Relaxed structures: ZrSi2 on Ge(110)

The contact is strained to fit the semiconductor's face, in one or more orientations, and the learned potential PET-MAD chose the terminations. DFT then relaxed each cell, with the semiconductor's middle held.

A periodic cell with two interfaces (Ge111Si36Zr27), relaxed in r2SCAN:
174
Lattice="8.0266 0 0 0 11.3513 0 3.7433 1.7912 40.3995" pbc="T T T"
Ge 2.007 2.838 0
Ge 6.02 2.838 0
Ge 0 4.257 0
Ge 4.013 4.257 0
Ge 2.007 8.514 0
Ge 6.02 8.514 0
Ge 0 9.932 0
Ge 4.013 9.932 0
Ge 2.007 1.419 2.007
Ge 6.02 1.419 2.007
Ge 4.013 5.676 2.007
Ge 8.027 5.676 2.007
Ge 2.007 7.095 2.007
Ge 6.02 7.095 2.007
Ge 4.013 11.351 2.007
Ge 8.027 11.351 2.007
Ge 2.007 2.838 4.013
Ge 6.02 2.838 4.013
Ge 4.013 4.257 4.013
Ge 8.027 4.257 4.013
Ge 2.007 8.514 4.013
Ge 6.02 8.514 4.013
Ge 4.013 9.932 4.013
Ge 8.027 9.932 4.013
Ge 2.007 1.419 6.02
Ge 6.02 1.419 6.02
Ge 4.013 5.676 6.02
Ge 8.027 5.676 6.02
Ge 2.007 7.095 6.02
Ge 6.02 7.095 6.02
Ge 4.013 11.351 6.02
Ge 8.027 11.351 6.02
Ge 2.03 8.602 7.929
Ge 7.969 9.84 7.94
Ge 2.047 2.887 7.984
Ge 4.092 4.248 8.038
Ge 6.104 2.819 8.052
Ge 8.055 4.32 8.058
Ge 5.97 8.409 8.129
Ge 4.075 9.971 8.101
Ge 2.164 1.233 9.773
Ge 1.942 7.201 9.88
Ge 8.098 11.3 9.866
Ge 3.885 5.723 10.021
Ge 6.124 1.447 10.147
Ge 8.058 5.587 10.213
Ge 4.161 11.175 10.304
Ge 6.047 7.103 10.365
Zr 7.819 3.185 11.732
Ge 2.536 8.553 11.817
Ge 2.547 4.642 11.856
Ge 2.318 2.156 12.023
Ge 8.595 10.191 12.001
Ge 6.368 8.688 12.631
Ge 6.361 1.046 12.952
Ge 6.351 4.954 12.954
Zr 4.245 10.479 13.243
Zr 4.189 6.701 13.332
Zr 4.389 2.996 13.527
Zr 8.993 0.988 14.147
Zr 9.104 4.845 14.206
Zr 9.022 8.68 14.207
Si 6.897 6.825 14.52
Si 6.956 2.974 14.63
Si 6.844 10.51 14.676
Si 3.9 8.642 15.239
Si 3.868 1.028 15.272
Si 3.863 4.863 15.345
Si 2.397 2.938 15.644
Si 2.406 6.766 15.601
Si 2.394 10.509 15.601
Si 7.32 1.049 16.355
Si 7.323 4.869 16.367
Si 7.31 8.64 16.376
Zr 5.174 6.764 16.85
Zr 5.189 2.955 16.877
Zr 5.145 10.525 16.874
Zr 1.92 1.048 17.608
Zr 1.913 4.862 17.595
Zr 1.921 8.63 17.595
Si 7.789 2.961 18.114
Si 7.782 6.746 18.104
Si 7.784 10.52 18.12
Si 4.709 1.069 18.831
Si 4.716 4.847 18.82
Si 4.724 8.629 18.826
Si 3.238 2.956 19.14
Si 3.245 6.741 19.133
Si 3.248 10.518 19.146
Si 8.208 8.643 19.845
Si 8.219 1.063 19.852
Si 8.216 4.843 19.851
Zr 6.057 6.745 20.349
Zr 6.061 2.953 20.364
Zr 6.063 10.533 20.37
Zr 2.808 1.062 21.119
Zr 2.8 4.841 21.112
Zr 2.773 8.629 21.111
Si 8.677 2.958 21.603
Si 8.648 6.734 21.617
Si 8.654 10.5 21.616
Si 5.627 1.069 22.349
Si 5.622 4.845 22.328
Si 5.612 8.642 22.334
Si 4.144 6.733 22.61
Si 4.133 10.526 22.645
Si 4.137 2.952 22.678
Si 9.132 1.045 23.347
Si 9.079 4.888 23.328
Si 9.029 8.64 23.36
Zr 6.959 2.921 23.81
Zr 6.898 6.736 23.785
Zr 6.934 10.593 23.885
Zr 3.766 4.9 24.538
Zr 3.632 8.618 24.467
Zr 3.727 12.392 24.576
Ge 9.651 2.856 25.047
Ge 9.765 6.665 25.126
Ge 9.646 10.557 25.088
Ge 6.817 1.162 26.027
Ge 5.593 9.544 26.149
Ge 5.482 3.292 26.25
Zr 8.052 4.804 26.172
Ge 5.435 6.997 26.227
Zr 8.161 8.483 26.224
Ge 3.197 2.437 27.05
Ge 10.071 4.478 28.099
Ge 9.521 10.104 28.137
Ge 4.085 6.025 28.234
Ge 7.766 6.481 28.253
Ge 7.632 11.774 28.298
Ge 6.018 4.547 28.428
Ge 5.604 10.404 28.441
Ge 3.463 11.65 28.393
Ge 7.837 1.805 30.342
Ge 9.801 3.313 30.315
Ge 3.733 7.449 30.271
Ge 9.751 8.919 30.324
Ge 3.682 1.772 30.393
Ge 5.794 3.114 30.395
Ge 5.698 8.894 30.379
Ge 7.735 7.51 30.453
Ge 3.731 6.066 32.334
Ge 5.723 4.61 32.357
Ge 9.759 4.646 32.371
Ge 7.732 6.025 32.395
Ge 5.766 10.32 32.373
Ge 9.793 10.281 32.372
Ge 3.751 11.718 32.399
Ge 7.803 11.717 32.352
Ge 3.743 1.791 34.38
Ge 7.757 1.791 34.38
Ge 5.75 3.21 34.38
Ge 9.763 3.21 34.38
Ge 3.743 7.467 34.38
Ge 7.757 7.467 34.38
Ge 5.75 8.886 34.38
Ge 9.763 8.886 34.38
Ge 5.75 4.629 36.386
Ge 9.763 4.629 36.386
Ge 3.743 6.048 36.386
Ge 7.757 6.048 36.386
Ge 5.75 10.305 36.386
Ge 9.763 10.305 36.386
Ge 3.743 11.724 36.386
Ge 7.757 11.724 36.386
Ge 3.743 1.791 38.393
Ge 7.757 1.791 38.393
Ge 5.75 3.21 38.393
Ge 9.763 3.21 38.393
Ge 3.743 7.467 38.393
Ge 7.757 7.467 38.393
Ge 5.75 8.886 38.393
Ge 9.763 8.886 38.393
